Relaxed structures from a DFT study of an adlayer of OH on Sc/Si-terminated ScSi(010) (axes c < a < b)

They can include metastable forms and reference structures, such as a clean host or a free molecule. Learned potentials proposed many of the starting structures, and made any amorphous part.

A slab (H17O17Sc32Si32), relaxed in rev-vdW-DF2 with the first 32 atoms held:
98
Lattice="10.8048 0 0 -0.896 10.7675 0 0 0 25" pbc="T T F"
Sc 0.619 0.673 6
Sc 6.022 0.673 6
Sc 3.096 3.365 6
Sc 8.499 3.365 6
Sc 0.171 6.057 6
Sc 5.574 6.057 6
Sc 2.648 8.749 6
Sc 8.051 8.749 6
Si 3.321 0.673 6.562
Si 8.723 0.673 6.562
Si 0.395 3.365 6.562
Si 5.798 3.365 6.562
Si 2.873 6.057 6.562
Si 8.275 6.057 6.562
Si -0.053 8.749 6.562
Si 5.35 8.749 6.562
Si 4.559 2.019 8.182
Si 9.961 2.019 8.182
Si 1.634 4.711 8.182
Si 7.036 4.711 8.182
Si 4.111 7.403 8.182
Si 9.514 7.403 8.182
Si 1.186 10.095 8.182
Si 6.588 10.095 8.182
Sc 1.858 2.019 8.744
Sc 7.26 2.019 8.744
Sc 4.335 4.711 8.744
Sc 9.738 4.711 8.744
Sc 1.41 7.403 8.744
Sc 6.812 7.403 8.744
Sc 3.887 10.095 8.744
Sc 9.289 10.095 8.744
Sc 4.569 2.001 10.933
Sc 9.973 2.023 11.049
Sc 1.611 4.747 11.017
Sc 7.054 4.736 10.952
Sc 4.115 7.375 10.975
Sc 9.509 7.426 10.99
Sc 6.582 10.098 10.98
Sc 1.17 10.123 11.09
Si 3.89 10.063 11.349
Si 1.886 2.029 11.415
Si 9.727 4.738 11.368
Si 6.822 7.415 11.363
Si 4.429 4.688 11.534
Si 9.259 10.093 11.503
Si 7.243 2.021 11.571
Si 1.407 7.414 11.587
Si 3.022 3.412 12.93
Si 5.926 0.569 12.953
Si 8.489 3.522 12.965
Si 0.041 6.021 12.997
Si 5.629 6.197 12.968
Si 7.946 8.729 12.961
Si 2.79 8.778 12.986
Si 0.598 0.765 13.148
O 3.901 2.55 14.225
Sc 0.023 8.71 14.159
Sc 8.455 0.928 14.333
Sc 5.912 3.756 14.344
O 1.208 1.877 14.436
Sc 2.867 6.038 14.461
O 9.524 10.61 14.523
Sc 3.477 0.314 14.661
Sc -0.046 3.651 14.68
Sc 8.274 6.349 14.711
Sc 5.408 8.823 14.672
H 3.591 2.847 15.126
O 1.434 7.37 15.242
H 1.705 1.687 15.33
O 6.917 2.187 15.3
H 10.784 0.15 15.382
O 4.314 4.709 15.369
O 1.034 9.948 15.537
O 1.586 4.623 15.573
O 4.153 7.343 15.609
O 9.608 7.735 15.613
O 6.678 10.31 15.633
O 9.653 2.124 15.66
O 6.963 4.966 15.661
O 6.88 7.649 15.708
H 6.407 1.54 15.82
O 9.564 4.954 15.815
H 0.819 6.858 15.8
O 3.956 10.05 15.783
H 4.752 5.343 15.969
H 1.466 9.224 16.036
H 2.177 4.088 16.137
H 3.517 7.907 16.09
H 9.011 8.303 16.131
H 7.264 9.697 16.114
H 8.97 2.559 16.203
H 7.596 4.441 16.186
H 6.347 7.025 16.237
O 2.94 1.593 16.266
H 10.1 5.474 16.438
H 4.431 10.49 16.509
H 2.667 1.166 17.094

A slab (H17O17Sc32Si32), relaxed in rev-vdW-DF2 with the first 32 atoms held:
98
Lattice="10.8048 0 0 -0.896 10.7675 0 0 0 25" pbc="T T F"
Sc 0.619 0.673 6
Sc 6.022 0.673 6
Sc 3.096 3.365 6
Sc 8.499 3.365 6
Sc 0.171 6.057 6
Sc 5.574 6.057 6
Sc 2.648 8.749 6
Sc 8.051 8.749 6
Si 3.321 0.673 6.562
Si 8.723 0.673 6.562
Si 0.395 3.365 6.562
Si 5.798 3.365 6.562
Si 2.873 6.057 6.562
Si 8.275 6.057 6.562
Si -0.053 8.749 6.562
Si 5.35 8.749 6.562
Si 4.559 2.019 8.182
Si 9.961 2.019 8.182
Si 1.634 4.711 8.182
Si 7.036 4.711 8.182
Si 4.111 7.403 8.182
Si 9.514 7.403 8.182
Si 1.186 10.095 8.182
Si 6.588 10.095 8.182
Sc 1.858 2.019 8.744
Sc 7.26 2.019 8.744
Sc 4.335 4.711 8.744
Sc 9.738 4.711 8.744
Sc 1.41 7.403 8.744
Sc 6.812 7.403 8.744
Sc 3.887 10.095 8.744
Sc 9.289 10.095 8.744
Sc 1.643 4.708 10.933
Sc 4.565 2.031 10.995
Sc 9.947 2.013 10.952
Sc 7.042 4.699 10.985
Sc 4.083 7.423 11.049
Sc 9.475 7.42 11.004
Sc 6.577 10.086 10.98
Sc 1.186 10.094 11.059
Si 7.264 2.003 11.364
Si 4.348 4.715 11.365
Si 1.421 7.373 11.44
Si 9.268 10.099 11.415
Si 1.864 2.043 11.547
Si 9.753 4.639 11.525
Si 6.785 7.384 11.538
Si 3.912 10.123 11.47
Si 6.054 0.756 12.949
Si 0.117 6.116 12.931
Si 0.474 0.72 12.955
Si 8.367 3.307 12.97
Si 3.169 3.472 12.971
Si 5.507 5.964 12.993
Si 8.033 8.808 12.969
Si 2.586 8.819 13.105
O 0.984 5.287 14.237
Sc 5.458 8.61 14.223
Sc 3.01 0.852 14.336
Sc 0.008 3.18 14.393
Sc -0.294 8.975 14.354
Sc 8.245 6.036 14.495
O 1.769 7.863 14.489
O 3.509 9.802 14.496
Sc 8.468 0.607 14.642
Sc 5.718 3.247 14.669
Sc 3.122 5.93 14.865
H 0.671 5.551 15.149
O 1.649 2.245 15.317
O 9.686 4.683 15.382
O 6.83 7.332 15.364
H 1.901 8.267 15.376
H 3.341 9.426 15.388
O 9.63 7.427 15.513
O 1.107 10.151 15.549
O 9.158 10.154 15.535
O 4.346 1.845 15.617
O 7.082 4.627 15.607
O 4.189 7.57 15.645
O 6.346 9.947 15.622
O 7.029 1.873 15.666
O 9.704 1.991 15.68
O 4.441 4.607 15.785
H 2.196 2.793 15.912
H 7.285 7.983 15.93
H 9.075 4.205 15.977
H 5.012 1.305 16.08
H 10.326 1.385 16.129
H 6.438 5.182 16.089
H 10.189 6.888 16.103
H 8.748 9.503 16.134
H 5.763 10.545 16.123
H 0.494 10.637 16.133
H 7.601 2.433 16.225
H 4.914 7.202 16.19
H 4.002 4.097 16.489
O 1.939 5.727 16.467
H 2.164 5.956 17.381

A slab (H17O17Sc32Si32), relaxed in rev-vdW-DF2 with the first 32 atoms held:
98
Lattice="10.8048 0 0 -0.896 10.7675 0 0 0 25" pbc="T T F"
Sc 0.619 0.673 6
Sc 6.022 0.673 6
Sc 3.096 3.365 6
Sc 8.499 3.365 6
Sc 0.171 6.057 6
Sc 5.574 6.057 6
Sc 2.648 8.749 6
Sc 8.051 8.749 6
Si 3.321 0.673 6.562
Si 8.723 0.673 6.562
Si 0.395 3.365 6.562
Si 5.798 3.365 6.562
Si 2.873 6.057 6.562
Si 8.275 6.057 6.562
Si -0.053 8.749 6.562
Si 5.35 8.749 6.562
Si 4.559 2.019 8.182
Si 9.961 2.019 8.182
Si 1.634 4.711 8.182
Si 7.036 4.711 8.182
Si 4.111 7.403 8.182
Si 9.514 7.403 8.182
Si 1.186 10.095 8.182
Si 6.588 10.095 8.182
Sc 1.858 2.019 8.744
Sc 7.26 2.019 8.744
Sc 4.335 4.711 8.744
Sc 9.738 4.711 8.744
Sc 1.41 7.403 8.744
Sc 6.812 7.403 8.744
Sc 3.887 10.095 8.744
Sc 9.289 10.095 8.744
Sc 9.509 7.412 10.933
Sc 4.552 2.006 10.981
Sc 9.949 2.025 10.985
Sc 1.655 4.674 11.004
Sc 7.031 4.695 10.953
Sc 6.6 10.101 10.995
Sc 4.11 7.402 11.06
Sc 1.209 10.068 11.05
Si 7.244 2.021 11.365
Si 4.341 4.689 11.412
Si 1.378 7.411 11.44
Si 9.292 10.108 11.364
Si 1.842 1.991 11.539
Si 9.664 4.72 11.525
Si 6.835 7.41 11.549
Si 3.913 10.121 11.47
Si 6.101 0.711 12.95
Si 0.234 6.007 12.931
Si 0.53 0.599 12.992
Si 8.452 3.23 12.971
Si 3.159 3.354 12.97
Si 5.631 5.914 12.955
Si 8.153 8.831 12.97
Si 2.724 8.689 13.106
Sc 3.175 0.768 14.22
O 10.143 6.803 14.237
Sc 5.553 8.453 14.334
Sc 8.126 5.653 14.395
Sc 3.121 5.832 14.363
Sc 0.373 3.332 14.496
O 1.839 7.794 14.488
O 3.628 9.691 14.497
Sc 5.751 3.106 14.643
Sc 8.613 0.581 14.671
Sc -0.2 8.989 14.858
H -0.365 6.528 15.153
O 7.056 7.214 15.313
O 1.785 2.029 15.36
O 9.715 4.657 15.389
H 2.217 7.968 15.379
H 3.264 9.499 15.39
O 4.405 4.582 15.544
O 1.646 4.827 15.514
O 4.178 7.325 15.55
O 4.431 1.763 15.621
O 9.872 2.054 15.609
O 6.433 9.866 15.617
O 1.35 10.182 15.642
O 7.133 1.775 15.664
O 7.03 4.451 15.682
O 9.179 10.188 15.786
H 2.394 2.539 15.926
H 7.556 7.806 15.906
H 9.288 4.008 15.981
H 5.078 1.232 16.12
H 10.481 1.459 16.089
H 3.794 4.115 16.143
H 6.376 5.018 16.134
H 1.057 5.34 16.1
H 4.716 6.755 16.13
H 5.838 10.485 16.078
H 1.82 0.105 16.19
H 7.642 2.393 16.224
O -0.295 7.789 16.46
H 8.715 9.709 16.495
H -0.077 8.021 17.375

A slab (H18O18Sc32Si32), relaxed in rev-vdW-DF2 with the first 32 atoms held:
100
Lattice="10.8048 0 0 -0.896 10.7675 0 0 0 25" pbc="T T F"
Sc 0.619 0.673 6
Sc 6.022 0.673 6
Sc 3.096 3.365 6
Sc 8.499 3.365 6
Sc 0.171 6.057 6
Sc 5.574 6.057 6
Sc 2.648 8.749 6
Sc 8.051 8.749 6
Si 3.321 0.673 6.562
Si 8.723 0.673 6.562
Si 0.395 3.365 6.562
Si 5.798 3.365 6.562
Si 2.873 6.057 6.562
Si 8.275 6.057 6.562
Si -0.053 8.749 6.562
Si 5.35 8.749 6.562
Si 4.559 2.019 8.182
Si 9.961 2.019 8.182
Si 1.634 4.711 8.182
Si 7.036 4.711 8.182
Si 4.111 7.403 8.182
Si 9.514 7.403 8.182
Si 1.186 10.095 8.182
Si 6.588 10.095 8.182
Sc 1.858 2.019 8.744
Sc 7.26 2.019 8.744
Sc 4.335 4.711 8.744
Sc 9.738 4.711 8.744
Sc 1.41 7.403 8.744
Sc 6.812 7.403 8.744
Sc 3.887 10.095 8.744
Sc 9.289 10.095 8.744
Sc 4.54 2.019 10.906
Sc 9.494 7.403 10.906
Sc 9.947 2.013 11.033
Sc 7.002 4.729 10.996
Sc 1.593 4.753 11.014
Sc 4.096 7.397 11.033
Sc 1.151 10.113 10.996
Sc 6.547 10.136 11.014
Si 1.881 1.993 11.437
Si 7.234 2.04 11.359
Si 4.347 4.691 11.42
Si 1.383 7.424 11.358
Si 6.835 7.377 11.437
Si 9.301 10.074 11.419
Si 9.719 4.707 11.561
Si 3.868 10.091 11.561
Si 3.075 3.409 12.877
Si 8.03 8.792 12.877
Si 5.971 0.876 12.967
Si 8.324 3.348 12.983
Si 0.121 6.261 12.967
Si 2.473 8.731 12.983
Si 0.51 0.732 13.054
Si 5.465 6.116 13.055
Sc 3.301 0.534 13.998
Sc 8.256 5.918 13.998
Sc 0.117 3.586 14.23
Sc 5.071 8.969 14.229
Sc 8.412 0.884 14.393
O 1.399 1.737 14.391
O 3.75 2.783 14.427
Sc 2.561 6.267 14.395
O 6.352 7.121 14.391
O 8.704 8.167 14.428
O 4.616 5.269 14.503
O 9.571 10.653 14.502
Sc 5.871 3.391 15.004
Sc 0.019 8.775 15.006
H 3.197 3.231 15.137
H 8.15 8.615 15.136
H 10.574 0.415 15.329
H 1.333 1.368 15.3
H 4.725 5.798 15.331
H 6.29 6.749 15.3
O 1.812 4.452 15.38
O 9.747 5.017 15.361
O 6.766 9.837 15.38
O 3.896 10.4 15.361
O 9.878 2.144 15.526
O 4.024 7.529 15.527
O 7.116 4.994 15.604
O 1.266 10.376 15.604
H 5.422 0.321 15.66
H -0.427 5.705 15.66
O 7.104 1.863 15.77
O 1.247 7.242 15.77
H 9.322 2.682 16.117
H 7.895 4.745 16.143
H 3.472 8.071 16.117
H 2.046 10.129 16.143
H 1.618 4.571 16.328
H 6.575 9.953 16.328
H 7.042 1.773 16.735
O 4.948 3.369 16.73
H 1.197 7.159 16.738
O 9.901 8.759 16.731
H 5.243 3.872 17.503
H -0.61 9.269 17.501

A slab (H18O18Sc32Si32), relaxed in rev-vdW-DF2 with the first 32 atoms held:
100
Lattice="10.8048 0 0 -0.896 10.7675 0 0 0 25" pbc="T T F"
Sc 0.619 0.673 6
Sc 6.022 0.673 6
Sc 3.096 3.365 6
Sc 8.499 3.365 6
Sc 0.171 6.057 6
Sc 5.574 6.057 6
Sc 2.648 8.749 6
Sc 8.051 8.749 6
Si 3.321 0.673 6.562
Si 8.723 0.673 6.562
Si 0.395 3.365 6.562
Si 5.798 3.365 6.562
Si 2.873 6.057 6.562
Si 8.275 6.057 6.562
Si -0.053 8.749 6.562
Si 5.35 8.749 6.562
Si 4.559 2.019 8.182
Si 9.961 2.019 8.182
Si 1.634 4.711 8.182
Si 7.036 4.711 8.182
Si 4.111 7.403 8.182
Si 9.514 7.403 8.182
Si 1.186 10.095 8.182
Si 6.588 10.095 8.182
Sc 1.858 2.019 8.744
Sc 7.26 2.019 8.744
Sc 4.335 4.711 8.744
Sc 9.738 4.711 8.744
Sc 1.41 7.403 8.744
Sc 6.812 7.403 8.744
Sc 3.887 10.095 8.744
Sc 9.289 10.095 8.744
Sc 4.531 2.016 10.906
Sc 9.483 7.394 10.89
Sc 1.564 4.715 10.987
Sc 6.98 4.735 11.004
Sc 4.108 7.394 11
Sc 1.178 10.091 11.015
Sc 6.564 10.146 10.994
Sc 9.947 1.987 11.052
Si 1.861 1.967 11.445
Si 7.23 2.047 11.371
Si 1.4 7.397 11.433
Si 6.824 7.386 11.431
Si 9.325 10.049 11.417
Si 4.316 4.71 11.454
Si 9.68 4.685 11.503
Si 3.897 10.097 11.498
Si 5.961 0.863 12.948
Si 3.102 3.34 12.864
Si 0.037 6.188 12.941
Si 7.998 8.825 12.877
Si 8.322 3.367 12.978
Si 2.663 8.734 12.987
Si 0.527 0.672 13.094
Si 5.468 6.143 13.085
Sc 2.506 5.995 13.948
Sc 3.315 0.493 14.069
Sc 8.198 5.914 14.058
Sc 0.074 3.552 14.271
O 6.355 7.192 14.343
O 8.738 8.125 14.344
Sc 8.463 0.908 14.388
O 1.408 1.693 14.436
Sc 5.136 9.15 14.373
O 3.75 2.817 14.462
O 9.606 10.549 14.516
O 4.54 5.444 14.612
Sc 0.2 8.497 14.876
H 3.145 3.257 15.137
Sc 5.802 3.527 15.112
H 8.277 8.55 15.118
O 1.754 4.416 15.294
H 6.112 7.021 15.286
H 10.694 0.192 15.385
H 1.262 1.384 15.355
O 9.684 4.948 15.402
H 4.576 6.107 15.368
O 1.806 7.228 15.499
O 6.853 9.923 15.457
O 3.924 10.584 15.46
O 9.86 2.107 15.554
O 1.261 10.187 15.586
H 5.427 0.552 15.697
O 7.04 1.924 15.702
O 7.095 5.049 15.658
H 10.141 5.695 15.845
H 2.662 7.656 15.766
O 4.51 7.814 15.929
H 9.329 2.687 16.131
H 1.578 4.894 16.127
H 7.889 4.75 16.152
H 1.998 9.992 16.198
H 6.66 10.064 16.401
O 10.08 7.901 16.499
H 7.051 1.871 16.675
O 4.963 3.411 16.849
H 4.421 8.185 16.822
H -0.195 7.773 17.302
H 5.041 4.063 17.56

A slab (H18O18Sc32Si32), relaxed in rev-vdW-DF2 with the first 32 atoms held:
100
Lattice="10.8048 0 0 -0.896 10.7675 0 0 0 25" pbc="T T F"
Sc 0.619 0.673 6
Sc 6.022 0.673 6
Sc 3.096 3.365 6
Sc 8.499 3.365 6
Sc 0.171 6.057 6
Sc 5.574 6.057 6
Sc 2.648 8.749 6
Sc 8.051 8.749 6
Si 3.321 0.673 6.562
Si 8.723 0.673 6.562
Si 0.395 3.365 6.562
Si 5.798 3.365 6.562
Si 2.873 6.057 6.562
Si 8.275 6.057 6.562
Si -0.053 8.749 6.562
Si 5.35 8.749 6.562
Si 4.559 2.019 8.182
Si 9.961 2.019 8.182
Si 1.634 4.711 8.182
Si 7.036 4.711 8.182
Si 4.111 7.403 8.182
Si 9.514 7.403 8.182
Si 1.186 10.095 8.182
Si 6.588 10.095 8.182
Sc 1.858 2.019 8.744
Sc 7.26 2.019 8.744
Sc 4.335 4.711 8.744
Sc 9.738 4.711 8.744
Sc 1.41 7.403 8.744
Sc 6.812 7.403 8.744
Sc 3.887 10.095 8.744
Sc 9.289 10.095 8.744
Sc 4.53 2.016 10.906
Sc 9.483 7.393 10.89
Sc 1.565 4.715 10.987
Sc 6.981 4.734 11.004
Sc 4.108 7.394 11.001
Sc 1.177 10.092 11.015
Sc 6.564 10.146 10.995
Sc 9.948 1.987 11.052
Si 1.861 1.967 11.445
Si 7.23 2.047 11.372
Si 1.399 7.397 11.433
Si 6.824 7.385 11.431
Si 9.324 10.048 11.418
Si 4.317 4.71 11.454
Si 9.68 4.684 11.503
Si 3.897 10.097 11.498
Si 5.959 0.864 12.948
Si 3.103 3.339 12.864
Si 0.037 6.187 12.94
Si 7.998 8.824 12.877
Si 8.322 3.368 12.978
Si 2.661 8.735 12.986
Si 0.527 0.673 13.094
Si 5.468 6.143 13.086
Sc 2.508 5.994 13.945
Sc 3.314 0.493 14.07
Sc 8.199 5.912 14.062
Sc 0.073 3.553 14.272
O 6.355 7.19 14.344
O 8.739 8.124 14.344
Sc 8.463 0.907 14.387
O 1.407 1.692 14.437
Sc 5.135 9.15 14.371
O 3.748 2.818 14.464
O 9.605 10.55 14.515
O 4.541 5.442 14.612
Sc 0.2 8.494 14.876
H 3.141 3.259 15.136
Sc 5.8 3.526 15.117
H 8.279 8.548 15.118
O 1.755 4.415 15.294
H 6.108 7.023 15.287
H 10.695 0.191 15.384
H 1.26 1.387 15.357
O 9.685 4.948 15.404
H 4.576 6.103 15.368
O 1.805 7.225 15.499
O 6.851 9.923 15.456
O 3.924 10.584 15.461
O 9.86 2.107 15.555
O 1.261 10.184 15.586
H 5.426 0.551 15.698
O 7.042 1.924 15.702
O 7.095 5.046 15.661
H 10.142 5.694 15.849
H 2.661 7.651 15.765
O 4.509 7.814 15.928
H 9.328 2.688 16.129
H 1.58 4.896 16.124
H 7.888 4.748 16.156
H 2 9.989 16.195
H 6.657 10.063 16.4
O 10.077 7.904 16.499
H 7.055 1.867 16.675
H 4.419 8.186 16.821
O 4.96 3.41 16.852
H -0.204 7.785 17.307
H 5.048 4.052 17.571

A slab (H18O18Sc32Si32), relaxed in rev-vdW-DF2 with the first 32 atoms held:
100
Lattice="10.8048 0 0 -0.896 10.7675 0 0 0 25" pbc="T T F"
Sc 0.619 0.673 6
Sc 6.022 0.673 6
Sc 3.096 3.365 6
Sc 8.499 3.365 6
Sc 0.171 6.057 6
Sc 5.574 6.057 6
Sc 2.648 8.749 6
Sc 8.051 8.749 6
Si 3.321 0.673 6.562
Si 8.723 0.673 6.562
Si 0.395 3.365 6.562
Si 5.798 3.365 6.562
Si 2.873 6.057 6.562
Si 8.275 6.057 6.562
Si -0.053 8.749 6.562
Si 5.35 8.749 6.562
Si 4.559 2.019 8.182
Si 9.961 2.019 8.182
Si 1.634 4.711 8.182
Si 7.036 4.711 8.182
Si 4.111 7.403 8.182
Si 9.514 7.403 8.182
Si 1.186 10.095 8.182
Si 6.588 10.095 8.182
Sc 1.858 2.019 8.744
Sc 7.26 2.019 8.744
Sc 4.335 4.711 8.744
Sc 9.738 4.711 8.744
Sc 1.41 7.403 8.744
Sc 6.812 7.403 8.744
Sc 3.887 10.095 8.744
Sc 9.289 10.095 8.744
Sc 4.533 2.014 10.902
Sc 9.484 7.39 10.893
Sc 9.951 1.987 11.045
Sc 1.561 4.728 10.979
Sc 6.984 4.729 11.008
Sc 4.111 7.391 11.004
Sc 1.185 10.089 11.019
Sc 6.563 10.14 11.002
Si 1.86 1.966 11.418
Si 7.236 2.036 11.388
Si 4.321 4.703 11.445
Si 1.406 7.402 11.449
Si 6.819 7.38 11.44
Si 9.325 10.039 11.413
Si 9.687 4.694 11.496
Si 3.896 10.102 11.493
Si 3.058 3.356 12.832
Si 0.036 6.194 12.948
Si 7.998 8.808 12.877
Si 5.963 0.842 12.97
Si 8.355 3.368 12.966
Si 2.7 8.737 13.004
Si 0.549 0.658 13.07
Si 5.464 6.131 13.098
Sc 2.52 5.989 13.958
Sc 3.289 0.471 14.108
Sc 8.148 5.888 14.119
Sc 8.568 0.881 14.288
Sc 0.079 3.571 14.284
O 1.423 1.671 14.406
O 3.74 2.765 14.363
O 6.286 7.178 14.378
O 8.7 8.091 14.355
Sc 5.121 9.235 14.512
O 9.658 10.483 14.487
O 4.537 5.323 14.589
Sc 5.893 3.318 14.889
Sc 0.181 8.45 14.873
H 3.213 3.185 15.102
H 8.24 8.535 15.119
H 1.163 1.452 15.326
O 1.757 4.414 15.299
H 5.94 7.081 15.308
H 10.748 0.122 15.358
O 9.657 4.951 15.391
H 4.648 5.841 15.424
O 9.995 2.073 15.52
O 1.833 7.224 15.504
O 6.89 9.96 15.479
O 7.013 4.912 15.63
O 1.222 10.133 15.59
O 3.841 10.605 15.574
O 7.386 2.026 15.654
H 2.678 7.657 15.79
H 10.078 5.704 15.863
H 5.008 0.655 16.048
O 4.547 7.862 16.02
H 9.326 2.498 16.092
H 7.774 4.563 16.139
H 1.57 4.896 16.127
H 1.98 9.935 16.176
H 6.918 1.543 16.357
H 6.843 10.071 16.445
O 10.071 7.801 16.488
O 4.973 2.745 16.571
H 4.458 8.207 16.924
H -0.193 7.69 17.286
H 5.299 3.009 17.446
